Relaxed structures: amorphous Nb25Ge13Al5Te57 oxide

A learned potential made each cell by melting and quenching, and DFT then relaxed it at 0 K.

A cell of the glass, with its volume free (Al2Ge4Nb8O67Te18), relaxed in r2SCAN+rVV10:
99
Lattice="11.4182 0 0 0 11.4182 0 0 0 11.4182" pbc="T T T"
O 1.894 10.978 0.251
Te 3.433 3.868 0.483
O 9.347 5.465 0.485
O 4.914 2.2 0.659
Te 10.837 4.293 0.687
O 2.454 5.613 0.68
O 4.35 9.044 0.749
Nb 3.244 7.344 0.929
O 11.112 1.153 1.08
O 9.802 8.318 1.187
O 6.052 11.208 1.301
O 2.131 2.963 1.417
O 9.136 10.98 1.468
O 1.735 8.462 1.561
Te 5.982 9.322 1.624
O 7.752 1.755 1.725
O 9.819 3.223 1.835
Te 1.263 0.562 1.942
O 4.667 4.376 1.86
Nb 5.812 1.519 2.047
O 6.453 6.831 2.21
Nb 9.471 1.319 2.309
O 0.246 10.372 2.467
O 3.942 6.956 2.553
Nb 9.551 9.534 2.654
Al 5.219 5.654 2.91
O 4.352 0.829 3.157
O 7.979 8.723 3.268
O 5.31 9.544 3.359
O 2.63 10.23 3.519
O 0.08 1.479 3.598
O 9.266 6.464 3.608
O 1.222 6.982 3.587
Ge 7.554 6.957 3.634
O 6.977 4.982 3.663
Nb 1.124 8.819 3.74
O 6.33 2.451 3.795
O 9.19 11.267 3.822
O 0.299 4.455 3.898
Te 2.189 5.161 4.046
O 10.656 8.825 4.07
O 8.966 2.189 4.184
Te 4.141 10.86 4.427
O 4.52 5.35 4.514
Ge 0.636 2.818 4.573
O 2.332 3.269 4.815
Nb 7.475 3.526 4.793
O 6.601 7.133 5.118
Te 10.166 6.121 5.253
O 9.089 4.576 5.494
O 1.587 8.841 5.522
O 2.816 0.698 5.592
Te 9.146 0.762 5.568
O 2.073 5.831 5.839
Ge 5.625 5.817 5.809
O 7.59 11.111 6.037
O 11.309 2.629 6.148
Te 3.241 7.575 6.167
O 6.414 4.31 6.265
O 7.845 2.114 6.396
O 9.134 7.193 6.362
O 5.323 1.436 6.701
O 4.143 9.394 6.814
Te 3.427 1.751 7.024
O 4.653 6.477 7.081
Ge 6.824 0.745 7.305
O 10.278 9.796 7.306
Al 9.615 8.182 7.815
Te 0.122 3.473 7.937
O 2.554 7.71 7.903
O 7.793 8.61 7.883
O 11.195 7.195 7.98
Te 0.07 10.945 8.137
O 9.965 2.316 8.224
O 3.335 0.37 8.304
O 5.902 10.763 8.345
O 1.417 2.268 8.366
Te 7.979 4.792 8.473
Te 4.057 9.884 8.616
O 7.865 0.746 8.77
O 1.558 5.176 8.982
Nb 1.195 6.91 9.08
O 1.012 9.722 9.211
O 6.392 5.494 9.308
O 9.129 5.994 9.278
O 5.433 8.551 9.331
Te 7.112 9.416 9.37
O 10.444 0.112 9.605
O 7.937 3.364 9.726
O 9.606 8.534 9.663
Te 9.181 1.733 9.878
O 10.689 3.347 10.47
O 2.239 8.118 10.563
O 11.413 6.812 10.732
Nb 9.609 7.258 11.002
O 7.487 7.45 10.99
Te 6.499 5.85 11.238
O 4.782 6.522 11.226
Te 0.94 9.378 11.32

A cell of the glass, with its volume free (Al2Ge4Nb8O67Te18), relaxed in r2SCAN+rVV10:
99
Lattice="11.5245 0 0 0 11.5245 0 0 0 11.5245" pbc="T T T"
Te 9.026 1.182 0.223
O 10.539 8.915 0.34
O 9.746 2.854 0.431
O 5.12 0.003 0.517
O 7.138 1.804 0.586
O 3.982 6.811 0.729
O 2.092 2.664 1.01
Te 3.737 8.64 0.978
O 5.283 4.435 1.151
Ge 3.804 3.346 1.38
Te 9.804 4.854 1.466
Te 6.047 0.854 1.87
O 0.088 4.296 1.899
O 10.398 6.653 1.862
O 7.517 5.815 2.036
Te 0.595 2.343 2.067
Nb 10.418 8.539 2.12
O 4.574 1.965 2.214
O 1.544 0.391 2.411
O 5.223 8.465 2.44
O 9.13 9.991 2.421
Te 5.822 5.525 2.627
O 8.762 1.177 2.736
O 3.196 4.42 2.697
O 0.503 9.394 2.67
O 3.094 9.836 3.328
O 6.037 3.873 3.639
O 1.339 2.739 3.843
Te 1.512 10.637 3.767
Te 9.451 11.338 3.77
O 9.986 8.149 4.091
Nb 4.736 8.816 4.203
Te 2.113 4.471 4.345
O 5.356 10.693 4.312
O 3.548 7.394 4.665
O 6.33 1.483 4.772
O 8.134 10.945 5.001
Ge 6.532 3.186 5.145
O 1.011 7.491 5.136
O 8.185 3.704 5.254
O 3.618 3.908 5.338
O 10.501 5.666 5.272
O 6.199 8.321 5.256
Te 10.71 7.654 5.713
Te 6.202 11.434 5.83
O 11.325 9.775 5.893
O 3.403 9.364 6.038
O 5.496 5.814 6.117
Ge 2.478 7.756 6.141
O 1.211 4.132 6.273
O 4.372 0.463 6.448
Nb 9.258 4.783 6.389
O 8.181 6.332 6.355
Al 6.627 7.119 6.431
O 10.307 3.066 6.672
O 5.76 3.3 6.776
Nb 4.196 4.852 7.032
O 2.929 6.224 6.968
Ge 3.377 10.744 7.186
Te 0.496 2.745 7.285
O 7.441 1.376 7.43
O 1.761 11.327 7.414
O 1.563 8.419 7.664
Nb 0.027 10.315 7.664
O 10.497 0.317 7.95
O 10.275 5.624 8.027
O 8.145 4.069 8.058
O 6.654 7.795 8.073
O 3.367 3.469 8.323
O 10.194 9.158 8.272
Te 6.831 2.831 8.427
O 4.09 10.081 8.626
O 5.267 5.266 8.67
Te 8.607 11.295 8.736
O 0.277 3.62 8.982
O 4.578 1.205 9.33
Te 7.492 6.705 9.354
O 3.585 7.321 9.427
Nb 11.205 5.4 9.575
Nb 1.683 7.813 9.557
Te 3.038 2.213 9.743
O 1.539 5.847 9.673
O 0.714 9.872 9.662
O 6.672 11.007 9.663
O 8.59 1.451 9.795
O 11.254 7.412 9.831
Al 10.044 8.829 10.088
O 8.46 7.999 10.234
Nb 4.936 10.895 10.15
O 9.389 10.549 10.277
Te 4.397 5.892 10.382
O 6.096 6.748 10.689
O 2.789 11.494 10.72
O 4.039 3.109 11.079
O 10.096 5.228 11.121
O 4.815 9.169 11.058
O 0.103 0.869 11.194
O 2.058 8.412 11.272
Te 1.121 10.848 11.345

A cell of the glass, with its volume free (AlGe4Nb9O70Te19), relaxed in r2SCAN+rVV10:
103
Lattice="11.515 0 0 0 11.515 0 0 0 11.515" pbc="T T T"
Te 10.197 0.782 0.038
O 4.51 7.192 0.192
O 4.181 2.164 0.316
O 1.343 3.821 0.294
Te 6.13 8.211 0.333
O 6.641 2.41 0.419
Ge 8.84 5.892 0.371
O 3.797 10.983 0.398
O 8.464 4.232 0.743
Te 5.245 0.629 0.783
Te 1.278 5.612 0.881
Te 11.367 9.092 0.941
O 5.556 4.667 1.038
O 9.557 9.322 1.61
O 2.918 5.5 1.703
Al 4.592 6.036 1.727
O 9.669 6.509 1.793
Nb 7.134 3.583 2.01
O 5.908 7.241 2.086
O 0.375 10.306 2.492
O 0.164 4.687 2.575
O 8.367 2.347 2.808
O 8.63 11.33 2.917
O 7.375 5.17 2.999
O 4.047 0.629 3.06
O 5.732 2.761 3.142
Te 11.033 2.963 3.347
Ge 10.301 5.836 3.306
O 7.598 8.794 3.458
Te 9.29 9.592 3.511
O 4.761 5.76 3.617
O 11.504 7.072 3.636
Te 1.946 10.28 3.705
Nb 6.909 6.884 3.787
Te 4.1 2.239 3.961
O 9.859 4.276 4.126
O 2.478 7.16 4.173
Te 8.272 1.089 4.345
O 1.303 0.353 4.389
O 8.974 6.745 4.364
O 5.13 8.302 4.355
O 10.06 1.538 4.677
O 0.749 2.907 4.754
O 0.917 9.267 4.956
Te 3.995 6.573 5.142
Ge 0.882 7.49 5.119
O 8.594 10.767 5.319
O 6.561 6.391 5.435
Te 5.244 9.919 5.385
O 4.965 1.602 5.524
O 3.42 10.127 5.517
O 2.969 4.746 5.865
Nb 0.548 1.326 6.029
Ge 9.22 7.059 6.12
O 10.919 7.471 6.228
O 1.874 7.045 6.639
O 8.329 8.505 6.635
O 11.138 11.147 6.656
O 2.059 1.329 6.859
O 6.231 3.548 7.042
O 5.538 9.027 7.028
O 8.831 5.651 7.072
Nb 9.215 10.574 7.152
O 10.926 2.317 7.27
O 0.303 4.798 7.289
O 8.833 0.739 7.469
Te 4.915 2.154 7.545
Te 2.06 5.306 7.459
O 5.941 0.56 7.657
Te 0.856 9.779 7.828
Nb 7.417 4.673 8.027
O 6.41 6.48 7.95
Nb 6.834 8.222 8.274
O 10.519 9.401 8.3
O 8.711 3.474 8.525
O 7.723 10.268 8.556
Te 10.858 3.317 8.819
O 1.135 8.199 9.05
O 1.347 3.008 9.137
O 8.482 7.681 9.134
O 3.345 9.838 9.104
O 0.991 11.065 9.171
Te 7.244 0.559 9.311
Te 10.312 7.331 9.346
O 5.785 2.366 9.37
O 3.352 1.138 9.545
O 6.692 4.781 9.82
O 10.486 1.611 9.874
O 5.913 8.458 9.884
Te 2.814 7.89 10.018
O 3.794 4.03 10.202
Nb 2.672 11.083 10.272
O 9.877 5.734 10.476
O 5.916 11.423 10.541
Nb 2.358 2.579 10.647
O 1.855 6.272 10.635
Nb 5.501 3.685 10.819
O 10.296 8.277 10.934
O 8.601 0.016 11.073
O 2.158 9.081 11.326
O 1.562 1.091 11.367
O 11.234 10.67 11.391
O 7.459 6.903 11.501

A cell of the glass, with its volume free (Al2Ge4Nb8O69Te19), relaxed in r2SCAN+rVV10:
102
Lattice="11.5633 0 0 0 11.5633 0 0 0 11.5633" pbc="T T T"
Te 4.678 1.524 0.34
Nb 10.037 11.528 0.311
Nb 7.191 6.696 0.441
O 2.014 9.013 0.463
Ge 5.982 9.424 0.467
O 0.283 2.623 0.565
O 8.771 5.826 0.719
O 0.454 11.286 0.67
O 3.326 11.5 0.774
O 3.533 2.816 1.201
O 7.33 8.468 1.205
O 9.139 1.368 1.35
Nb 4.342 4.659 1.386
O 4.501 8.946 1.367
O 5.846 5.972 1.467
O 6.335 10.884 1.58
Te 2.962 9.962 1.78
O 9.661 10.439 2.048
O 3.032 5.488 2.137
Te 0.856 3.243 2.254
Te 10.285 8.698 2.418
O 10.565 3.196 2.837
O 1.466 1.653 3.014
O 5.311 3.945 3.01
Te 9.059 1.809 3.247
O 7.967 3.293 3.426
O 0.216 9.282 3.369
Te 6.572 10.666 3.441
O 7.153 0.87 3.628
O 9.07 8.448 3.844
O 4.691 10.783 3.821
O 7.557 5.943 3.853
Nb 6.464 4.413 4.355
O 2.802 7.058 4.431
Te 4.809 7.483 4.397
Te 0.39 11.164 4.379
O 0.915 3.948 4.646
Ge 8.115 7.309 4.835
O 2.096 10.48 4.808
Te 10.749 4.698 4.895
O 0.205 6.497 4.906
O 5.175 5.783 5.145
Te 2.389 2.318 5.159
O 6.612 8.125 5.206
O 10.1 2.771 5.5
O 0.92 1.201 5.67
O 5.69 3.186 5.703
O 4.216 8.673 5.74
O 11.038 10.419 5.808
Nb 3.845 10.627 5.791
O 3.543 0.954 5.947
Te 1.773 6.61 5.942
O 7.811 4.359 6.109
O 9.168 6.68 6.061
O 8.322 9.951 6.17
O 5.668 10.935 6.275
O 2.217 3.249 6.849
O 10.886 4.772 6.824
O 1.334 8.256 6.754
Al 9.716 10.645 6.946
Te 7.143 2.805 6.957
Ge 6.887 10.033 7.12
O 9.618 0.806 7.217
Te 10.559 2.408 7.315
O 3.082 10.22 7.561
Nb 9.291 5.649 7.764
O 8.981 3.317 8.034
O 6.33 8.676 8.04
Te 1.241 9.868 7.97
O 7.543 6.105 8.141
O 7.341 11.273 8.308
O 10.282 7.084 8.392
O 10.003 9.778 8.439
Te 2.986 3.188 8.606
O 6.278 3.561 8.568
O 2.331 5.011 8.689
O 4.502 6.583 8.698
Nb 6.134 7.136 9.102
O 1.368 2.477 9.23
O 0.987 8.676 9.447
O 9.911 4.911 9.677
Nb 9.937 8.41 9.751
O 1.428 11.074 9.777
Ge 7.133 11.449 10
Te 2.586 6.214 10.167
O 8.258 7.9 10.182
O 6.877 1.563 10.322
O 3.868 1.682 10.262
Te 7.17 3.545 10.328
O 6.684 5.582 10.427
O 10.849 1.04 10.452
O 5.787 10.541 10.65
Te 1.2 1.227 10.925
O 5.771 7.909 10.87
O 8.562 10.936 10.859
O 3.819 5.128 11.039
O 1.129 5.293 10.997
Al 0.889 9.81 10.954
O 10.822 7.182 11.105
O 10.68 9.637 11.151
Te 10.697 5.334 11.325
O 5.753 3.42 11.562

A cell of the glass, with its volume free (AlGe5Nb7O65Te18), relaxed in r2SCAN+rVV10:
96
Lattice="11.2654 0 0 0 11.2654 0 0 0 11.2654" pbc="T T T"
O 7.743 0.747 0.217
O 4.804 10.345 0.157
Te 11.234 3.482 0.388
O 8.004 3.608 0.392
O 10.85 5.382 0.374
O 1.813 3.717 0.602
Te 7.322 5.453 0.704
Te 0.518 9.763 0.951
O 10.067 10.782 0.968
O 5.567 1.637 1.131
O 6.929 8.614 1.139
O 10.761 8.139 1.24
Te 2.726 2.133 1.628
O 1.027 1.439 1.687
Te 7.319 2.342 1.775
O 8.699 6.025 1.837
Nb 10.693 6.386 2.028
O 4.041 5.041 2.108
O 6.452 4.065 2.208
O 1.331 6.263 2.273
Te 3.102 6.905 2.442
O 10.993 4.224 2.608
O 3.529 0.502 2.77
Al 6.741 8.922 2.825
O 2.112 8.665 3.028
O 6.367 10.627 3.299
O 8.625 3.195 3.446
O 5.253 2.379 3.483
Te 4.925 4.29 3.627
O 5.537 7.841 3.552
O 8.214 8.937 3.775
O 10.311 6.712 3.892
Nb 4.9 0.546 4.002
Te 10.361 3.056 3.969
O 3.105 3.635 4.21
O 3.276 6.506 4.269
O 1.201 11.009 4.322
Ge 2.366 9.732 4.376
O 9.477 0.094 4.466
O 4.078 10.054 4.596
Nb 7.986 10.446 4.85
O 6.745 0.773 5.232
O 7.848 5.698 5.285
Ge 9.54 5.948 5.268
Te 4.854 8.013 5.332
O 10.427 4.387 5.368
O 4.135 1.239 5.673
O 6.548 3.448 5.657
Te 2.236 4.489 5.719
O 6.363 9.12 5.814
Te 0.084 0.229 5.917
O 5.542 6.304 5.972
O 2.218 8.921 5.992
O 10.875 9.617 6.129
O 1.615 2.724 6.258
O 8.773 2.182 6.421
Te 0.588 7.983 6.421
Nb 6.665 5.001 6.688
O 9.878 6.993 6.663
Ge 2.845 1.519 6.795
Nb 6.981 1.812 6.85
O 3.751 4.338 6.779
O 8.276 10.231 6.789
O 1.769 0.137 7.005
O 1.065 5.465 7.556
O 6.036 0.167 7.676
O 10.503 0.468 7.818
Nb 6.726 9.695 7.768
O 6.14 3.311 7.943
O 8.254 5.071 7.861
O 5.057 8.61 7.951
O 7.572 7.709 8.104
O 3.555 2.05 8.307
Te 9.759 2.142 8.276
O 0.586 8.35 8.325
O 5.37 5.626 8.531
O 8.006 1.482 8.637
Te 8.959 6.644 8.669
Nb 4.394 3.745 8.782
Ge 4.682 7.205 8.936
O 2.903 7.359 8.899
Te 1.257 5.545 9.398
Te 2 9.159 9.45
O 2.942 4.733 9.524
O 0.304 3.857 9.697
O 6.936 9.741 9.723
O 10.121 1.526 10.198
O 0.385 10.104 10.304
O 4.954 3.093 10.375
O 8.17 6.072 10.357
O 5.179 7.579 10.582
Te 9.149 11.186 10.589
Te 5.033 0.951 10.717
Ge 5.976 9.085 11.05
O 3.191 1.149 11.237
O 1.912 8.402 11.178

A cell of the glass, with its volume free (Al2Ge4Nb8O67Te18), relaxed in r2SCAN+rVV10:
99
Lattice="11.3795 0 0 0 11.3795 0 0 0 11.3795" pbc="T T T"
Te 10.788 6.853 0.183
O 11.248 8.66 0.3
O 1.473 11.088 0.339
O 6.421 8.104 0.445
O 5.537 5.447 0.529
O 8.038 4.022 0.759
Al 9.725 9.566 0.816
O 3.989 9.876 0.993
O 5.217 2.958 1.248
O 2.306 3.527 1.401
O 9.017 7.898 1.479
O 8.126 10.228 1.495
Nb 6.464 4.346 1.656
O 6.197 0.528 1.753
O 3.593 0.974 1.946
O 11.344 6.265 1.87
Te 8.06 0.676 2.04
Nb 7.313 7.933 2.208
Nb 3.687 2.719 2.362
O 10.419 10.11 2.481
Nb 4.812 10.742 2.461
O 6.947 6.155 2.615
O 5.933 9.32 2.757
Te 0.013 4.518 2.954
O 7.194 2.867 3.112
Te 0.759 10.354 3.148
O 1.849 8.105 3.205
O 0.522 0.905 3.292
O 4.814 4.313 3.26
O 1.486 5.359 3.806
O 8.127 0.424 3.881
O 9.988 5.365 3.893
O 3.494 10.516 3.883
O 4.281 6.859 4.07
O 7.909 8.236 4.112
O 2.851 2.434 4.16
O 5.466 0.744 4.335
Nb 2.4 6.934 4.369
Ge 1.212 1.931 4.548
O 0.129 3.289 4.514
Te 5.192 5.274 4.849
Nb 7.152 2.122 4.852
O 0.275 10.082 4.952
Te 8.841 9.341 5.251
O 8.677 3.242 5.4
O 5.294 9.649 5.531
Te 4.272 11.235 5.523
O 5.893 3.217 5.628
Te 9.006 5.088 5.552
O 3.547 5.04 5.714
O 1.784 7.588 6.055
O 9.639 7.75 6.12
O 1.232 1.231 6.178
O 7.588 0.933 6.404
O 10.553 4.812 6.586
O 7.675 9.402 6.72
O 6.122 7.006 6.887
Te 0.143 11.1 6.918
Te 2.179 4.37 7.203
Nb 5.776 8.746 7.215
O 1.819 10.239 7.167
Ge 2.19 8.523 7.489
O 3.932 8.638 7.545
O 5.338 11.346 7.505
O 8.341 5.398 7.752
O 3.363 3.13 7.939
O 10.846 9.268 8.003
Te 6.657 1.213 8.066
O 2.866 5.922 8.066
Te 9.548 7.946 8.108
Ge 10.37 4.665 8.42
Te 6.569 5.1 8.351
O 9.571 3.005 8.519
O 10.727 6.525 8.539
O 0.78 4.192 8.73
O 0.39 0.442 8.774
Te 3.317 1.234 8.94
O 1.743 8.028 9.094
O 6.301 8.986 9.059
O 7.659 0.042 9.19
O 7.131 3.757 9.609
O 6.599 6.432 9.608
O 4.947 1.6 9.671
Ge 2.578 6.499 9.769
O 3.334 10.645 9.812
O 9.825 4.728 10.242
O 3.09 4.752 10.347
O 2.153 2.03 10.355
Te 8.826 3.111 10.356
O 3.93 7.384 10.468
O 8.694 9.173 10.511
Te 7.022 9.964 10.503
Nb 0.166 0.663 10.652
Te 1.546 3.858 10.916
O 1.195 6.28 10.946
Al 5.529 6.873 10.929
Te 2.566 9.595 11.136
O 10.973 2.313 11.17
O 10.13 11.124 11.283
